Relaxed structures from a DFT study of H2O adsorbed on bare ZrN(100)

They can include metastable forms and reference structures, such as a clean host or a free molecule. Learned potentials proposed many of the starting structures, and made any amorphous part.

A slab (H2N52OZr52), relaxed in r2SCAN+rVV10 with the first 52 atoms held:
107
Lattice="11.6696 0 0 0 11.6696 0 0 0 24" pbc="T T F"
N 0 0 5
Zr 2.244 0.449 5
N 4.488 0.898 5
Zr 6.732 1.347 5
N 8.977 1.795 5
Zr 11.221 2.244 5
N 1.795 2.693 5
Zr 4.04 3.142 5
N 6.284 3.591 5
Zr 8.528 4.04 5
N 10.772 4.488 5
Zr 1.347 4.937 5
N 3.591 5.386 5
Zr 5.835 5.835 5
N 8.079 6.284 5
Zr 10.323 6.732 5
N 0.898 7.181 5
Zr 3.142 7.63 5
N 5.386 8.079 5
Zr 7.63 8.528 5
N 9.874 8.977 5
Zr 0.449 9.425 5
N 2.693 9.874 5
Zr 4.937 10.323 5
N 7.181 10.772 5
Zr 9.425 11.221 5
Zr 0 0 7.289
N 2.244 0.449 7.289
Zr 4.488 0.898 7.289
N 6.732 1.347 7.289
Zr 8.977 1.795 7.289
N 11.221 2.244 7.289
Zr 1.795 2.693 7.289
N 4.04 3.142 7.289
Zr 6.284 3.591 7.289
N 8.528 4.04 7.289
Zr 10.772 4.488 7.289
N 1.347 4.937 7.289
Zr 3.591 5.386 7.289
N 5.835 5.835 7.289
Zr 8.079 6.284 7.289
N 10.323 6.732 7.289
Zr 0.898 7.181 7.289
N 3.142 7.63 7.289
Zr 5.386 8.079 7.289
N 7.63 8.528 7.289
Zr 9.874 8.977 7.289
N 0.449 9.425 7.289
Zr 2.693 9.874 7.289
N 4.937 10.323 7.289
Zr 7.181 10.772 7.289
N 9.425 11.221 7.289
N 0 -0.001 9.611
Zr 2.243 0.449 9.58
N 4.488 0.897 9.609
Zr 6.733 1.347 9.58
N 8.977 1.792 9.617
Zr 11.22 2.243 9.579
N 1.794 2.693 9.61
Zr 4.038 3.143 9.58
N 6.284 3.591 9.609
Zr 8.528 4.04 9.579
N 10.771 4.492 9.612
Zr 1.346 4.937 9.58
N 3.59 5.387 9.61
Zr 5.833 5.836 9.581
N 8.079 6.284 9.61
Zr 10.321 6.742 9.582
N 0.898 7.181 9.61
Zr 3.142 7.63 9.58
N 5.39 8.08 9.619
Zr 7.639 8.53 9.589
N 9.875 8.976 9.601
Zr 0.439 9.424 9.584
N 2.689 9.874 9.612
Zr 4.938 10.322 9.579
N 7.181 10.773 9.609
Zr 9.427 11.212 9.586
Zr 0.003 0.004 11.776
Zr 4.486 0.898 11.775
Zr 8.976 1.801 11.782
Zr 1.794 2.694 11.776
Zr 6.282 3.588 11.776
Zr 10.772 4.488 11.776
Zr 3.591 5.386 11.776
Zr 8.077 6.276 11.774
Zr 0.9 7.181 11.776
Zr 5.38 8.079 11.784
Zr 9.886 8.971 11.827
Zr 2.693 9.875 11.776
Zr 7.173 10.779 11.774
N 2.244 0.45 11.914
N 6.73 1.349 11.912
N 11.222 2.245 11.916
N 4.038 3.143 11.915
N 8.527 4.04 11.916
N 1.347 4.936 11.914
N 5.833 5.833 11.913
N 10.325 6.726 11.907
N 3.142 7.63 11.918
N 7.625 8.525 11.931
N 0.454 9.427 11.914
N 4.934 10.325 11.913
N 9.425 11.226 11.923
H 8.595 8.842 14.17
O 9.531 9.103 14.215
H 9.511 10.061 14.359

A slab (H2N52OZr52), relaxed in r2SCAN+rVV10 with the first 52 atoms held:
107
Lattice="11.6696 0 0 0 11.6696 0 0 0 24" pbc="T T F"
N 0 0 5
Zr 2.244 0.449 5
N 4.488 0.898 5
Zr 6.732 1.347 5
N 8.977 1.795 5
Zr 11.221 2.244 5
N 1.795 2.693 5
Zr 4.04 3.142 5
N 6.284 3.591 5
Zr 8.528 4.04 5
N 10.772 4.488 5
Zr 1.347 4.937 5
N 3.591 5.386 5
Zr 5.835 5.835 5
N 8.079 6.284 5
Zr 10.323 6.732 5
N 0.898 7.181 5
Zr 3.142 7.63 5
N 5.386 8.079 5
Zr 7.63 8.528 5
N 9.874 8.977 5
Zr 0.449 9.425 5
N 2.693 9.874 5
Zr 4.937 10.323 5
N 7.181 10.772 5
Zr 9.425 11.221 5
Zr 0 0 7.289
N 2.244 0.449 7.289
Zr 4.488 0.898 7.289
N 6.732 1.347 7.289
Zr 8.977 1.795 7.289
N 11.221 2.244 7.289
Zr 1.795 2.693 7.289
N 4.04 3.142 7.289
Zr 6.284 3.591 7.289
N 8.528 4.04 7.289
Zr 10.772 4.488 7.289
N 1.347 4.937 7.289
Zr 3.591 5.386 7.289
N 5.835 5.835 7.289
Zr 8.079 6.284 7.289
N 10.323 6.732 7.289
Zr 0.898 7.181 7.289
N 3.142 7.63 7.289
Zr 5.386 8.079 7.289
N 7.63 8.528 7.289
Zr 9.874 8.977 7.289
N 0.449 9.425 7.289
Zr 2.693 9.874 7.289
N 4.937 10.323 7.289
Zr 7.181 10.772 7.289
N 9.425 11.221 7.289
N 0 0 9.61
Zr 2.246 0.448 9.581
N 4.489 0.896 9.61
Zr 6.733 1.347 9.58
N 8.977 1.791 9.612
Zr 11.221 2.244 9.579
N 1.795 2.692 9.609
Zr 4.041 3.141 9.58
N 6.285 3.591 9.61
Zr 8.529 4.04 9.579
N 10.772 4.492 9.618
Zr 1.346 4.937 9.58
N 3.591 5.387 9.609
Zr 5.836 5.835 9.58
N 8.079 6.284 9.611
Zr 10.322 6.742 9.586
N 0.898 7.18 9.609
Zr 3.141 7.631 9.579
N 5.39 8.079 9.612
Zr 7.64 8.53 9.584
N 9.874 8.977 9.601
Zr 0.44 9.423 9.588
N 2.689 9.873 9.619
Zr 4.937 10.323 9.58
N 7.182 10.772 9.611
Zr 9.427 11.211 9.582
Zr 0.002 0.008 11.775
Zr 4.488 0.897 11.776
Zr 8.976 1.796 11.776
Zr 1.797 2.695 11.776
Zr 6.285 3.59 11.776
Zr 10.773 4.483 11.782
Zr 3.594 5.386 11.775
Zr 8.076 6.28 11.775
Zr 0.906 7.173 11.774
Zr 5.386 8.078 11.776
Zr 9.863 8.982 11.827
Zr 2.699 9.873 11.783
Zr 7.179 10.772 11.777
N 2.246 0.45 11.913
N 6.733 1.347 11.915
N 11.222 2.244 11.916
N 4.041 3.141 11.915
N 8.527 4.038 11.915
N 1.35 4.935 11.911
N 5.835 5.833 11.914
N 10.324 6.728 11.924
N 3.145 7.628 11.913
N 7.625 8.526 11.913
N 0.454 9.427 11.928
N 4.938 10.323 11.917
N 9.424 11.227 11.907
O 10.216 8.828 14.216
H 11.146 9.108 14.191
H 10.256 7.864 14.315

A slab (H2N52OZr52), relaxed in r2SCAN+rVV10 with the first 52 atoms held:
107
Lattice="11.6696 0 0 0 11.6696 0 0 0 24" pbc="T T F"
N 0 0 5
Zr 2.244 0.449 5
N 4.488 0.898 5
Zr 6.732 1.347 5
N 8.977 1.795 5
Zr 11.221 2.244 5
N 1.795 2.693 5
Zr 4.04 3.142 5
N 6.284 3.591 5
Zr 8.528 4.04 5
N 10.772 4.488 5
Zr 1.347 4.937 5
N 3.591 5.386 5
Zr 5.835 5.835 5
N 8.079 6.284 5
Zr 10.323 6.732 5
N 0.898 7.181 5
Zr 3.142 7.63 5
N 5.386 8.079 5
Zr 7.63 8.528 5
N 9.874 8.977 5
Zr 0.449 9.425 5
N 2.693 9.874 5
Zr 4.937 10.323 5
N 7.181 10.772 5
Zr 9.425 11.221 5
Zr 0 0 7.289
N 2.244 0.449 7.289
Zr 4.488 0.898 7.289
N 6.732 1.347 7.289
Zr 8.977 1.795 7.289
N 11.221 2.244 7.289
Zr 1.795 2.693 7.289
N 4.04 3.142 7.289
Zr 6.284 3.591 7.289
N 8.528 4.04 7.289
Zr 10.772 4.488 7.289
N 1.347 4.937 7.289
Zr 3.591 5.386 7.289
N 5.835 5.835 7.289
Zr 8.079 6.284 7.289
N 10.323 6.732 7.289
Zr 0.898 7.181 7.289
N 3.142 7.63 7.289
Zr 5.386 8.079 7.289
N 7.63 8.528 7.289
Zr 9.874 8.977 7.289
N 0.449 9.425 7.289
Zr 2.693 9.874 7.289
N 4.937 10.323 7.289
Zr 7.181 10.772 7.289
N 9.425 11.221 7.289
N -0.001 0.001 9.601
Zr 2.236 0.447 9.588
N 4.484 0.897 9.619
Zr 6.732 1.347 9.58
N 8.977 1.796 9.61
Zr 11.223 2.234 9.583
N 1.796 2.693 9.61
Zr 4.041 3.141 9.581
N 6.284 3.59 9.61
Zr 8.528 4.04 9.58
N 10.773 4.484 9.612
Zr 1.346 4.937 9.579
N 3.59 5.386 9.609
Zr 5.836 5.834 9.58
N 8.081 6.284 9.61
Zr 10.324 6.733 9.579
N 0.897 7.185 9.617
Zr 3.142 7.63 9.58
N 5.386 8.08 9.609
Zr 7.631 8.527 9.58
N 9.874 8.977 9.611
Zr 0.447 9.434 9.586
N 2.693 9.873 9.609
Zr 4.936 10.324 9.579
N 7.185 10.772 9.612
Zr 9.435 11.223 9.584
Zr 11.658 0.007 11.827
Zr 4.494 0.897 11.784
Zr 8.975 1.796 11.776
Zr 1.797 2.701 11.774
Zr 6.284 3.59 11.776
Zr 10.772 4.489 11.776
Zr 3.592 5.388 11.776
Zr 8.08 6.283 11.776
Zr 0.898 7.176 11.782
Zr 5.389 8.079 11.775
Zr 9.871 8.973 11.776
Zr 2.701 9.867 11.774
Zr 7.181 10.772 11.776
N 2.249 0.451 11.929
N 6.733 1.347 11.917
N 11.219 2.251 11.908
N 4.042 3.143 11.913
N 8.528 4.04 11.915
N 1.348 4.938 11.916
N 5.836 5.834 11.915
N 10.322 6.732 11.915
N 3.145 7.628 11.911
N 7.63 8.526 11.914
N 0.45 9.421 11.923
N 4.94 10.321 11.913
N 9.42 11.219 11.913
H 1.267 0.132 14.191
O 0.335 11.528 14.216
H 0.366 10.566 14.33

A slab (H2N52OZr52), relaxed in r2SCAN+rVV10 with the first 52 atoms held:
107
Lattice="11.6696 0 0 0 11.6696 0 0 0 24" pbc="T T F"
N 0 0 5
Zr 2.244 0.449 5
N 4.488 0.898 5
Zr 6.732 1.347 5
N 8.977 1.795 5
Zr 11.221 2.244 5
N 1.795 2.693 5
Zr 4.04 3.142 5
N 6.284 3.591 5
Zr 8.528 4.04 5
N 10.772 4.488 5
Zr 1.347 4.937 5
N 3.591 5.386 5
Zr 5.835 5.835 5
N 8.079 6.284 5
Zr 10.323 6.732 5
N 0.898 7.181 5
Zr 3.142 7.63 5
N 5.386 8.079 5
Zr 7.63 8.528 5
N 9.874 8.977 5
Zr 0.449 9.425 5
N 2.693 9.874 5
Zr 4.937 10.323 5
N 7.181 10.772 5
Zr 9.425 11.221 5
Zr 0 0 7.289
N 2.244 0.449 7.289
Zr 4.488 0.898 7.289
N 6.732 1.347 7.289
Zr 8.977 1.795 7.289
N 11.221 2.244 7.289
Zr 1.795 2.693 7.289
N 4.04 3.142 7.289
Zr 6.284 3.591 7.289
N 8.528 4.04 7.289
Zr 10.772 4.488 7.289
N 1.347 4.937 7.289
Zr 3.591 5.386 7.289
N 5.835 5.835 7.289
Zr 8.079 6.284 7.289
N 10.323 6.732 7.289
Zr 0.898 7.181 7.289
N 3.142 7.63 7.289
Zr 5.386 8.079 7.289
N 7.63 8.528 7.289
Zr 9.874 8.977 7.289
N 0.449 9.425 7.289
Zr 2.693 9.874 7.289
N 4.937 10.323 7.289
Zr 7.181 10.772 7.289
N 9.425 11.221 7.289
Zr 2.22 0.45 9.573
N 4.48 0.895 9.606
Zr 6.737 1.339 9.583
N 8.987 1.794 9.617
Zr 11.232 2.196 9.579
N 1.791 2.701 9.599
Zr 4.042 3.143 9.589
N 6.285 3.582 9.594
Zr 8.521 4.064 9.584
N 10.771 4.478 9.605
Zr 1.345 4.952 9.581
N 3.594 5.388 9.599
Zr 5.835 5.824 9.572
N 8.066 6.273 9.59
Zr 10.332 6.728 9.567
N 0.906 7.188 9.602
Zr 3.11 7.623 9.574
N 5.372 8.081 9.614
Zr 7.611 8.515 9.569
Zr 0.466 9.46 9.582
N 2.703 9.876 9.621
Zr 4.956 10.329 9.564
Zr 9.428 11.204 9.598
N 0.001 0.008 9.667
N 7.171 10.778 9.653
Zr 4.489 0.924 11.768
Zr 8.973 1.889 11.767
Zr 1.817 2.723 11.767
Zr 6.261 3.6 11.767
Zr 10.79 4.525 11.768
Zr 3.577 5.378 11.77
Zr 8.083 6.293 11.755
Zr 0.878 7.2 11.769
Zr 5.387 8.053 11.767
Zr 2.705 9.867 11.776
N 2.268 0.456 11.903
N 6.752 1.342 11.921
N 11.219 2.279 11.856
N 4.045 3.155 11.933
N 8.535 4.056 11.927
N 1.343 4.951 11.93
N 5.827 5.838 11.912
N 3.136 7.635 11.904
N 7.573 8.476 11.878
Zr 9.859 8.931 11.933
N 0.458 9.434 11.926
N 4.955 10.32 11.908
Zr 7.137 10.741 11.851
N 9.454 11.311 11.9
Zr 0.107 0.031 12.04
N 10.32 6.76 11.953
N 8.973 10.619 13.123
H 9.442 11.067 13.911
O 11.492 0.087 14.055
H 0.218 11.202 14.729

A slab (H2N52OZr52), relaxed in rev-vdW-DF2 with the first 52 atoms held:
107
Lattice="11.6754 0 0 0 11.6754 0 0 0 24.012" pbc="T T F"
N 0 0 5.003
Zr 2.245 0.449 5.003
N 4.49 0.898 5.003
Zr 6.735 1.348 5.003
N 8.982 1.796 5.003
Zr 11.227 2.245 5.003
N 1.796 2.694 5.003
Zr 4.042 3.144 5.003
N 6.287 3.593 5.003
Zr 8.532 4.042 5.003
N 10.777 4.49 5.003
Zr 1.348 4.939 5.003
N 3.593 5.389 5.003
Zr 5.838 5.838 5.003
N 8.083 6.287 5.003
Zr 10.328 6.735 5.003
N 0.898 7.185 5.003
Zr 3.144 7.634 5.003
N 5.389 8.083 5.003
Zr 7.634 8.532 5.003
N 9.879 8.982 5.003
Zr 0.449 9.43 5.003
N 2.694 9.879 5.003
Zr 4.939 10.328 5.003
N 7.185 10.777 5.003
Zr 9.43 11.227 5.003
Zr 0 0 7.293
N 2.245 0.449 7.293
Zr 4.49 0.898 7.293
N 6.735 1.348 7.293
Zr 8.982 1.796 7.293
N 11.227 2.245 7.293
Zr 1.796 2.694 7.293
N 4.042 3.144 7.293
Zr 6.287 3.593 7.293
N 8.532 4.042 7.293
Zr 10.777 4.49 7.293
N 1.348 4.939 7.293
Zr 3.593 5.389 7.293
N 5.838 5.838 7.293
Zr 8.083 6.287 7.293
N 10.328 6.735 7.293
Zr 0.898 7.185 7.293
N 3.144 7.634 7.293
Zr 5.389 8.083 7.293
N 7.634 8.532 7.293
Zr 9.879 8.982 7.293
N 0.449 9.43 7.293
Zr 2.694 9.879 7.293
N 4.939 10.328 7.293
Zr 7.185 10.777 7.293
N 9.43 11.227 7.293
N 0 0 9.615
Zr 2.247 0.44 9.589
N 4.49 0.897 9.616
Zr 6.735 1.347 9.582
N 8.981 1.795 9.614
Zr 11.227 2.245 9.582
N 1.797 2.691 9.622
Zr 4.041 3.143 9.582
N 6.286 3.593 9.615
Zr 8.531 4.042 9.582
N 10.778 4.491 9.615
Zr 1.348 4.94 9.581
N 3.592 5.392 9.617
Zr 5.838 5.838 9.582
N 8.082 6.288 9.616
Zr 10.327 6.737 9.583
N 0.898 7.185 9.616
Zr 3.141 7.644 9.585
N 5.388 8.083 9.616
Zr 7.634 8.532 9.582
N 9.883 8.982 9.623
Zr 0.458 9.432 9.589
N 2.695 9.878 9.607
Zr 4.93 10.327 9.585
N 7.181 10.777 9.617
Zr 9.431 11.225 9.581
Zr 11.669 0.005 11.781
Zr 4.494 0.902 11.782
Zr 8.979 1.796 11.781
Zr 1.796 2.699 11.789
Zr 6.286 3.594 11.782
Zr 10.776 4.489 11.782
Zr 3.593 5.388 11.782
Zr 8.083 6.287 11.782
Zr 0.896 7.178 11.781
Zr 5.39 8.083 11.782
Zr 9.875 8.982 11.789
Zr 2.702 9.874 11.834
Zr 7.186 10.778 11.782
N 2.245 0.454 11.924
N 6.736 1.349 11.915
N 11.224 2.247 11.913
N 4.043 3.144 11.916
N 8.531 4.042 11.916
N 1.346 4.939 11.917
N 5.838 5.837 11.915
N 10.326 6.735 11.914
N 3.145 7.629 11.911
N 7.634 8.532 11.918
N 0.445 9.428 11.924
N 4.945 10.33 11.911
N 9.428 11.228 11.914
O 2.436 10.051 14.242
H 1.517 9.729 14.355
H 2.375 11.024 14.352

A slab (H2N52OZr52), relaxed in vdW-DF2 with the first 52 atoms held:
107
Lattice="11.9497 0 0 0 11.9497 0 0 0 24.576" pbc="T T F"
N 0 0 5.12
Zr 2.298 0.46 5.12
N 4.596 0.92 5.12
Zr 6.894 1.379 5.12
N 9.192 1.838 5.12
Zr 11.49 2.298 5.12
N 1.838 2.758 5.12
Zr 4.137 3.217 5.12
N 6.435 3.677 5.12
Zr 8.733 4.137 5.12
N 11.03 4.596 5.12
Zr 1.379 5.056 5.12
N 3.677 5.515 5.12
Zr 5.975 5.975 5.12
N 8.273 6.435 5.12
Zr 10.571 6.894 5.12
N 0.92 7.353 5.12
Zr 3.217 7.813 5.12
N 5.515 8.273 5.12
Zr 7.813 8.733 5.12
N 10.111 9.192 5.12
Zr 0.46 9.651 5.12
N 2.758 10.111 5.12
Zr 5.056 10.571 5.12
N 7.353 11.03 5.12
Zr 9.651 11.49 5.12
Zr 0 0 7.464
N 2.298 0.46 7.464
Zr 4.596 0.92 7.464
N 6.894 1.379 7.464
Zr 9.192 1.838 7.464
N 11.49 2.298 7.464
Zr 1.838 2.758 7.464
N 4.137 3.217 7.464
Zr 6.435 3.677 7.464
N 8.733 4.137 7.464
Zr 11.03 4.596 7.464
N 1.379 5.056 7.464
Zr 3.677 5.515 7.464
N 5.975 5.975 7.464
Zr 8.273 6.435 7.464
N 10.571 6.894 7.464
Zr 0.92 7.353 7.464
N 3.217 7.813 7.464
Zr 5.515 8.273 7.464
N 7.813 8.733 7.464
Zr 10.111 9.192 7.464
N 0.46 9.651 7.464
Zr 2.758 10.111 7.464
N 5.056 10.571 7.464
Zr 7.353 11.03 7.464
N 9.651 11.49 7.464
Zr 2.3 0.448 9.819
Zr 6.893 1.379 9.812
Zr 11.492 2.297 9.813
Zr 4.135 3.216 9.812
Zr 8.732 4.137 9.812
Zr 1.379 5.056 9.811
Zr 5.974 5.975 9.813
Zr 10.57 6.896 9.813
Zr 3.214 7.825 9.817
Zr 7.814 8.734 9.812
Zr 0.471 9.654 9.819
Zr 5.043 10.57 9.817
Zr 9.654 11.489 9.812
N 0 0.001 9.859
N 4.596 0.919 9.862
N 9.193 1.837 9.858
N 1.839 2.753 9.868
N 6.433 3.677 9.859
N 11.031 4.596 9.859
N 3.676 5.519 9.864
N 8.273 6.436 9.859
N 0.919 7.354 9.861
N 5.515 8.273 9.859
N 10.116 9.193 9.869
N 2.758 10.111 9.851
N 7.35 11.03 9.864
Zr 11.946 0.003 12.078
Zr 4.599 0.924 12.078
Zr 9.19 1.838 12.074
Zr 1.838 2.761 12.084
Zr 6.434 3.679 12.075
Zr 11.03 4.594 12.076
Zr 3.677 5.514 12.077
Zr 8.274 6.436 12.076
Zr 0.916 7.346 12.078
Zr 5.516 8.273 12.074
Zr 10.11 9.193 12.085
Zr 2.76 10.109 12.135
Zr 7.355 11.03 12.077
N 2.297 0.461 12.183
N 6.895 1.38 12.182
N 11.488 2.3 12.18
N 4.138 3.219 12.182
N 8.732 4.137 12.183
N 1.378 5.054 12.184
N 5.975 5.975 12.183
N 10.569 6.892 12.181
N 3.219 7.809 12.176
N 7.813 8.732 12.185
N 0.457 9.651 12.183
N 5.061 10.572 12.177
N 9.65 11.492 12.181
O 2.622 10.195 14.595
H 1.762 9.839 14.894
H 2.641 11.123 14.903

A slab (H2N52OZr52), relaxed in RPBE with the first 52 atoms held:
107
Lattice="11.7758 0 0 0 11.7758 0 0 0 24.2184" pbc="T T F"
N 0 0 5.045
Zr 2.264 0.453 5.045
N 4.529 0.906 5.045
Zr 6.793 1.359 5.045
N 9.059 1.811 5.045
Zr 11.323 2.264 5.045
N 1.811 2.717 5.045
Zr 4.077 3.171 5.045
N 6.341 3.624 5.045
Zr 8.606 4.077 5.045
N 10.87 4.529 5.045
Zr 1.359 4.982 5.045
N 3.624 5.435 5.045
Zr 5.888 5.888 5.045
N 8.152 6.341 5.045
Zr 10.417 6.793 5.045
N 0.906 7.246 5.045
Zr 3.171 7.699 5.045
N 5.435 8.152 5.045
Zr 7.699 8.606 5.045
N 9.964 9.059 5.045
Zr 0.453 9.511 5.045
N 2.717 9.964 5.045
Zr 4.982 10.417 5.045
N 7.246 10.87 5.045
Zr 9.511 11.323 5.045
Zr 0 0 7.355
N 2.264 0.453 7.355
Zr 4.529 0.906 7.355
N 6.793 1.359 7.355
Zr 9.059 1.811 7.355
N 11.323 2.264 7.355
Zr 1.811 2.717 7.355
N 4.077 3.171 7.355
Zr 6.341 3.624 7.355
N 8.606 4.077 7.355
Zr 10.87 4.529 7.355
N 1.359 4.982 7.355
Zr 3.624 5.435 7.355
N 5.888 5.888 7.355
Zr 8.152 6.341 7.355
N 10.417 6.793 7.355
Zr 0.906 7.246 7.355
N 3.171 7.699 7.355
Zr 5.435 8.152 7.355
N 7.699 8.606 7.355
Zr 9.964 9.059 7.355
N 0.453 9.511 7.355
Zr 2.717 9.964 7.355
N 4.982 10.417 7.355
Zr 7.246 10.87 7.355
N 9.511 11.323 7.355
N 0.001 0 9.692
Zr 2.267 0.444 9.676
N 4.529 0.905 9.693
Zr 6.793 1.359 9.667
N 9.058 1.811 9.691
Zr 11.324 2.264 9.668
N 1.812 2.714 9.697
Zr 4.076 3.17 9.667
N 6.34 3.624 9.692
Zr 8.604 4.077 9.667
N 10.87 4.529 9.691
Zr 1.359 4.982 9.667
N 3.623 5.439 9.694
Zr 5.888 5.888 9.668
N 8.152 6.342 9.692
Zr 10.416 6.795 9.668
N 0.906 7.247 9.693
Zr 3.168 7.71 9.671
N 5.434 8.153 9.694
Zr 7.699 8.606 9.667
N 9.968 9.059 9.697
Zr 0.462 9.513 9.675
N 2.718 9.963 9.694
Zr 4.972 10.415 9.671
N 7.243 10.87 9.693
Zr 9.512 11.322 9.667
Zr 11.768 0.006 11.868
Zr 4.534 0.911 11.869
Zr 9.055 1.812 11.869
Zr 1.812 2.723 11.873
Zr 6.34 3.625 11.87
Zr 10.868 4.527 11.87
Zr 3.624 5.435 11.87
Zr 8.153 6.341 11.87
Zr 0.903 7.238 11.869
Zr 5.438 8.152 11.871
Zr 9.96 9.058 11.873
Zr 2.725 9.958 11.927
Zr 7.248 10.87 11.87
N 2.264 0.46 12.044
N 6.794 1.36 12.031
N 11.32 2.266 12.031
N 4.078 3.172 12.033
N 8.604 4.077 12.032
N 1.358 4.982 12.033
N 5.888 5.887 12.031
N 10.415 6.792 12.031
N 3.172 7.693 12.024
N 7.699 8.605 12.034
N 0.446 9.508 12.043
N 4.989 10.419 12.024
N 9.51 11.325 12.032
H 1.564 9.808 14.544
O 2.483 10.123 14.46
H 2.407 11.094 14.532
